Relaxed structures: P-3m1 La2O3(0001) on P42/mnm MnF2(100)

5 cells of La2O3(0001) on 4 of MnF2(100), with [1-100] along [001]; the film is strained by −1.4% and −3.2% in the plane and +3.0% along its normal. The learned potential PET-MAD placed the film on the substrate, for up to three pairs of terminations. DFT then relaxed up to 6 Å on each side of the interface, with the rest of the substrate held and the rest of the film rigid, and the same atoms of each slab alone.

The interface (64 F, 30 La, 32 Mn and 45 O atoms), relaxed in r2SCAN+rVV10:
171
Lattice="-6.5793 0 0 -3.2897 -9.6708 0 0 0 50.4" pbc="T T F"
F -6.579 -8.201 6.593
F -3.29 -8.201 6.593
F -6.579 -3.366 6.593
F -3.29 -3.366 6.593
Mn -8.224 -7.253 7.541
Mn -4.934 -7.253 7.541
Mn -4.934 -2.418 7.541
Mn -1.645 -2.418 7.541
F -6.579 -6.305 8.489
F -3.29 -6.305 8.489
F -6.579 -1.47 8.489
F -3.29 -1.47 8.489
F -8.224 -8.723 9.011
F -4.934 -8.723 9.011
F -4.934 -3.887 9.011
F -1.645 -3.887 9.011
Mn -6.579 -4.835 9.959
Mn -3.29 -4.835 9.959
Mn -3.29 0 9.959
Mn 0 0 9.959
F -8.224 -5.784 10.907
F -4.934 -5.784 10.907
F -4.934 -0.948 10.907
F -1.645 -0.948 10.907
F -6.579 -8.201 11.429
F -3.29 -8.201 11.429
F -6.579 -3.366 11.429
F -3.29 -3.366 11.429
Mn -8.224 -7.253 12.377
Mn -4.934 -7.253 12.377
Mn -4.934 -2.418 12.377
Mn -1.645 -2.418 12.377
F -6.579 -6.305 13.325
F -3.29 -6.305 13.325
F -6.579 -1.47 13.325
F -3.29 -1.47 13.325
F -8.224 -8.723 13.847
F -4.934 -8.723 13.847
F -4.934 -3.887 13.847
F -1.645 -3.887 13.847
Mn -6.579 -4.835 14.795
Mn -3.29 -4.835 14.795
Mn -3.29 0 14.795
Mn 0 0 14.795
F -8.224 -5.784 15.743
F -4.934 -5.784 15.743
F -4.934 -0.948 15.743
F -1.645 -0.948 15.743
F -6.579 -8.201 16.264
F -3.29 -8.201 16.264
F -6.579 -3.366 16.264
F -3.29 -3.366 16.264
Mn -8.224 -7.253 17.212
Mn -4.934 -7.253 17.212
Mn -4.934 -2.418 17.212
Mn -1.645 -2.418 17.212
F -6.579 -6.305 18.16
F -3.29 -6.305 18.16
F -6.579 -1.47 18.16
F -3.29 -1.47 18.16
F -8.224 -8.723 18.682
F -4.934 -8.723 18.682
F -4.934 -3.887 18.682
F -1.645 -3.887 18.682
Mn -6.579 -4.835 19.63
Mn -3.29 -4.835 19.63
Mn -3.29 0 19.63
Mn 0 0 19.63
F -4.944 -5.862 20.51
F -4.935 -0.989 20.542
F -1.635 -1.03 20.46
F -8.21 -5.8 20.571
F -3.278 -8.233 21.143
F -6.514 -3.407 21.133
F -6.588 -8.281 21.231
F -3.314 -3.446 21.184
Mn -1.634 -2.476 21.96
Mn -4.89 -7.262 22.056
Mn -8.263 -7.189 22.106
Mn -4.89 -2.349 22.123
F -3.169 -1.249 22.744
F -3.334 -6.07 22.83
F -6.647 -1.386 22.814
F -6.523 -6.35 22.993
F -8.452 -8.633 23.598
F -4.986 -3.867 23.565
F -1.472 -3.72 23.673
F -4.783 -8.627 23.76
Mn -6.653 -9.431 24.283
Mn -6.494 -4.975 24.514
Mn -3.236 -4.65 24.451
Mn -6.592 -0.291 24.487
F -4.769 -1.303 24.777
F -8.345 -6.094 24.963
F -4.723 -6.073 25.419
F -2.219 -1.053 25.503
O -3.25 -3.53 26.191
O -6.811 -8.546 26.251
O -6.659 -4.544 26.486
O -6.566 -0.543 26.479
La -1.272 -2.707 27.108
La -4.65 -8.55 27.212
La -7.779 -6.647 27.216
La -4.42 -0.919 27.196
La -4.534 -4.739 27.551
O -3.373 -6.752 27.839
O -2.269 -0.797 28.646
O -5.476 -2.68 28.709
O -8.563 -8.971 28.849
O -5.966 -6.701 28.771
O -2.14 -4.311 28.849
La -3.393 -6.684 30.335
La -6.593 -0.849 30.334
La -6.712 -8.593 30.374
La -6.756 -4.703 30.383
La -3.336 -2.762 30.409
O -4.476 -4.733 30.935
O -4.434 -8.592 30.997
O -7.813 -6.638 31.091
O -1.139 -2.742 31.128
O -4.439 -0.873 31.156
O -6.681 -8.585 32.879
O -3.392 -6.651 32.879
O -6.681 -4.717 32.879
O -3.392 -2.782 32.879
O -6.681 -0.848 32.879
La -4.467 -8.584 33.574
La -7.757 -6.65 33.574
La -4.467 -4.716 33.574
La -1.178 -2.782 33.574
La -4.467 -0.848 33.574
O -8.864 -8.587 35.12
O -5.574 -6.653 35.12
O -2.284 -4.718 35.12
O -5.574 -2.784 35.12
O -2.284 -0.85 35.12
La -6.683 -8.583 36.665
La -3.393 -6.649 36.665
La -6.683 -4.715 36.665
La -3.393 -2.781 36.665
La -6.683 -0.847 36.665
O -4.471 -8.584 37.36
O -7.76 -6.65 37.36
O -4.471 -4.716 37.36
O -1.181 -2.782 37.36
O -4.471 -0.848 37.36
O -6.69 -8.584 39.128
O -3.4 -6.65 39.128
O -6.69 -4.716 39.128
O -3.4 -2.782 39.128
O -6.69 -0.847 39.128
La -4.48 -8.585 39.837
La -7.77 -6.651 39.837
La -4.48 -4.717 39.837
La -1.19 -2.783 39.837
La -4.48 -0.849 39.837
O -8.883 -8.581 41.376
O -5.593 -6.647 41.376
O -2.303 -4.712 41.376
O -5.593 -2.778 41.376
O -2.303 -0.844 41.376
La -6.728 -8.585 42.947
La -3.438 -6.651 42.947
La -6.728 -4.716 42.947
La -3.438 -2.782 42.947
La -6.728 -0.848 42.947
O -4.517 -8.585 43.633
O -7.806 -6.65 43.633
O -4.517 -4.716 43.633
O -1.227 -2.782 43.633
O -4.517 -0.848 43.633

The strained slab of P-3m1 La2O3(0001) alone (30 La and 45 O atoms), relaxed in r2SCAN+rVV10:
75
Lattice="-6.5793 0 0 -3.2897 -9.6708 0 0 0 30.24" pbc="T T F"
O -6.543 -8.355 6.632
O -3.253 -6.421 6.628
O -6.543 -4.487 6.633
O -3.253 -2.553 6.63
O -6.543 -0.618 6.629
La -4.33 -8.354 7.3
La -7.621 -6.421 7.301
La -4.33 -4.487 7.3
La -1.04 -2.551 7.301
La -4.331 -0.619 7.301
O -8.755 -8.355 8.854
O -5.462 -6.422 8.855
O -2.176 -4.489 8.856
O -5.464 -2.551 8.854
O -2.173 -0.621 8.854
La -6.584 -8.357 10.393
La -3.295 -6.422 10.393
La -6.584 -4.489 10.393
La -3.294 -2.554 10.393
La -6.584 -0.62 10.393
O -4.371 -8.357 11.094
O -7.66 -6.423 11.093
O -4.371 -4.488 11.094
O -1.081 -2.555 11.093
O -4.37 -0.62 11.093
O -6.592 -8.357 12.882
O -3.302 -6.423 12.882
O -6.592 -4.489 12.882
O -3.302 -2.555 12.882
O -6.592 -0.621 12.882
La -4.378 -8.357 13.578
La -7.668 -6.422 13.578
La -4.378 -4.488 13.578
La -1.088 -2.554 13.578
La -4.378 -0.62 13.578
O -8.774 -8.359 15.123
O -5.485 -6.425 15.123
O -2.195 -4.491 15.123
O -5.485 -2.557 15.123
O -2.195 -0.623 15.123
La -6.593 -8.356 16.668
La -3.303 -6.421 16.668
La -6.593 -4.487 16.668
La -3.303 -2.553 16.668
La -6.593 -0.619 16.668
O -4.381 -8.357 17.363
O -7.671 -6.422 17.363
O -4.381 -4.488 17.363
O -1.091 -2.554 17.363
O -4.381 -0.62 17.363
O -6.6 -8.356 19.131
O -3.31 -6.422 19.131
O -6.6 -4.488 19.131
O -3.31 -2.554 19.131
O -6.6 -0.62 19.131
La -4.39 -8.358 19.84
La -7.68 -6.424 19.84
La -4.39 -4.489 19.84
La -1.101 -2.555 19.84
La -4.39 -0.621 19.84
O -8.793 -8.353 21.38
O -5.504 -6.419 21.38
O -2.214 -4.485 21.38
O -5.504 -2.55 21.38
O -2.214 -0.616 21.38
La -6.638 -8.357 22.951
La -3.348 -6.423 22.951
La -6.638 -4.489 22.951
La -3.348 -2.555 22.951
La -6.638 -0.62 22.951
O -4.427 -8.357 23.636
O -7.717 -6.423 23.636
O -4.427 -4.489 23.636
O -1.137 -2.554 23.636
O -4.427 -0.62 23.636
